Relaxed structures from a DFT study of cyclo[CH(SiI)CHCHCHCH] adsorbed on Si-terminated TaSi2(10-12)

They can include metastable forms and reference structures, such as a clean host or a free molecule. Learned potentials proposed many of the starting structures, and made any amorphous part.

A slab (C5H5ISi61Ta27), relaxed in rev-vdW-DF2 with the first 45 atoms held:
99
Lattice="14.3049 0 0 -4.6427 10.6756 0 0 0 25" pbc="T T F"
Si 10.787 1.638 6
Si 6.519 2.264 6.038
Si -0.298 5.197 6
Si 9.74 5.822 6.038
Si 2.923 8.755 6
Si -1.344 9.381 6.038
Si 13.721 0.529 6.488
Si 2.636 4.087 6.488
Si 5.857 7.646 6.488
Ta 8.317 0.564 6.88
Si 4.068 1.101 6.86
Ta 11.538 4.123 6.88
Si 7.289 4.66 6.86
Ta 0.454 7.681 6.88
Si 10.509 8.218 6.86
Ta 0.257 3.004 7.31
Ta 3.478 6.563 7.31
Ta 6.698 10.121 7.31
Ta 1.67 0.107 7.74
Ta 4.891 3.665 7.74
Ta 8.112 7.224 7.74
Si 9.069 3.049 7.759
Si -2.015 6.607 7.759
Si 1.205 10.166 7.759
Si 12.182 1.921 8.132
Si 1.098 5.48 8.132
Si 4.319 9.038 8.132
Si 6.761 2.045 8.581
Si 2.493 2.671 8.62
Si 9.981 5.604 8.581
Si 5.714 6.229 8.62
Si -1.103 9.162 8.581
Si 8.935 9.788 8.62
Si 9.695 0.936 9.069
Si -1.389 4.494 9.069
Si 1.831 8.053 9.069
Si 0.042 1.508 9.442
Si 3.263 5.067 9.442
Si 6.483 8.625 9.442
Ta 4.291 0.971 9.461
Ta 7.512 4.53 9.461
Ta 10.733 8.088 9.461
Ta 10.536 3.411 9.891
Ta -0.548 6.97 9.891
Ta 2.672 10.528 9.891
Ta 11.947 0.515 10.295
Si 5.05 3.442 10.328
Ta 0.875 4.07 10.298
Si 8.27 6.999 10.306
Ta 4.084 7.623 10.284
Si -2.803 10.569 10.326
Si 8.173 2.322 10.708
Si 11.399 5.881 10.683
Si 0.313 9.448 10.693
Si 12.776 3.091 11.172
Si 5.924 6.027 11.243
Si 1.681 6.64 11.161
Si 9.136 9.56 11.213
Si 4.922 10.171 11.159
Si 2.697 2.447 11.361
Si 8.873 4.924 11.708
Si -2.232 8.474 11.719
Si 5.618 1.344 11.798
Ta 0.262 1.408 12.02
Ta 3.501 5.01 11.989
Ta 6.735 8.521 12.023
Si 10.426 1.902 12.186
Si -0.697 5.475 12.207
Si 2.558 9.033 12.22
Ta 6.562 3.798 12.431
Ta 9.764 7.335 12.38
Ta 3.298 0.168 12.451
Ta 7.946 0.926 12.848
Ta 11.146 4.488 12.829
Ta 0.046 8.014 12.791
Si 12.219 0.271 12.934
Si 1.095 3.844 12.937
Si 4.344 7.391 12.927
Si 7.375 6.243 13.23
Si -3.824 9.772 13.22
Si 4.251 2.914 13.299
Si 12.74 2.638 13.582
Si 8.958 3.304 13.627
Si 1.689 6.211 13.575
Si -2.199 6.872 13.621
Si 4.963 9.791 13.575
Si 1.03 10.337 13.693
Si 6.745 2.329 14.686
H 1.839 1.304 14.903
C 2.914 1.17 15.008
C 3.879 2.313 15.096
C -1.099 10.652 15.235
H -1.593 9.684 15.321
C 5.017 0.179 15.454
C 5.179 1.694 15.668
H 3.509 3.17 15.681
H 0.824 10.229 16.239
I 8.149 3.386 16.61
H 5.303 1.947 16.733

A slab (C5H5ISi61Ta27), relaxed in rev-vdW-DF2 with the first 45 atoms held:
99
Lattice="14.3049 0 0 -4.6427 10.6756 0 0 0 25" pbc="T T F"
Si 10.787 1.638 6
Si 6.519 2.264 6.038
Si -0.298 5.197 6
Si 9.74 5.822 6.038
Si 2.923 8.755 6
Si -1.344 9.381 6.038
Si 13.721 0.529 6.488
Si 2.636 4.087 6.488
Si 5.857 7.646 6.488
Ta 8.317 0.564 6.88
Si 4.068 1.101 6.86
Ta 11.538 4.123 6.88
Si 7.289 4.66 6.86
Ta 0.454 7.681 6.88
Si 10.509 8.218 6.86
Ta 0.257 3.004 7.31
Ta 3.478 6.563 7.31
Ta 6.698 10.121 7.31
Ta 1.67 0.107 7.74
Ta 4.891 3.665 7.74
Ta 8.112 7.224 7.74
Si 9.069 3.049 7.759
Si -2.015 6.607 7.759
Si 1.205 10.166 7.759
Si 12.182 1.921 8.132
Si 1.098 5.48 8.132
Si 4.319 9.038 8.132
Si 6.761 2.045 8.581
Si 2.493 2.671 8.62
Si 9.981 5.604 8.581
Si 5.714 6.229 8.62
Si -1.103 9.162 8.581
Si 8.935 9.788 8.62
Si 9.695 0.936 9.069
Si -1.389 4.494 9.069
Si 1.831 8.053 9.069
Si 0.042 1.508 9.442
Si 3.263 5.067 9.442
Si 6.483 8.625 9.442
Ta 4.291 0.971 9.461
Ta 7.512 4.53 9.461
Ta 10.733 8.088 9.461
Ta 10.536 3.411 9.891
Ta -0.548 6.97 9.891
Ta 2.672 10.528 9.891
Si 5.027 3.438 10.312
Ta 0.857 4.075 10.311
Si 8.26 6.977 10.308
Ta 4.082 7.639 10.317
Si -2.816 10.571 10.317
Ta 11.954 0.519 10.354
Si 8.147 2.322 10.68
Si 11.395 5.9 10.684
Si 0.319 9.444 10.699
Si 9.223 9.55 11.116
Si 12.789 3.153 11.228
Si 5.93 6.01 11.222
Si 1.691 6.637 11.169
Si 2.692 2.461 11.265
Si 4.946 10.239 11.253
Si 5.611 1.371 11.711
Si -2.187 8.48 11.664
Si 8.876 4.92 11.775
Ta 0.273 1.399 12.021
Ta 3.501 4.957 12.025
Ta 6.742 8.488 11.999
Si 10.262 2.002 12.133
Si -0.692 5.48 12.222
Si 2.545 9.024 12.215
Ta 3.303 0.23 12.398
Ta 6.506 3.801 12.39
Ta 9.761 7.362 12.373
Ta 7.867 0.908 12.829
Ta 11.153 4.538 12.847
Ta 0.055 8.037 12.841
Si 4.376 7.312 12.946
Si 1.119 3.795 12.968
Si 8.102 10.387 13.092
Si 4.138 2.663 13.259
Si 7.308 6.227 13.258
Si -3.685 9.746 13.276
Si 12.287 2.036 13.409
Si 1.658 6.179 13.567
Si -2.212 6.95 13.573
Si 4.922 9.575 13.604
Si 0.975 10.425 13.594
Si 8.682 3.202 13.708
Si 9.167 0.679 15.067
C 11.916 3.854 15.245
C 11.836 2.345 15.27
H -1.441 4.389 15.324
C 10.661 4.432 15.312
C 9.584 3.393 15.433
H 10.476 5.489 15.498
C 10.362 2.069 15.722
H 12.573 1.874 15.937
H 8.832 3.623 16.206
H 10.394 1.916 16.815
I 3.544 10.347 17.144
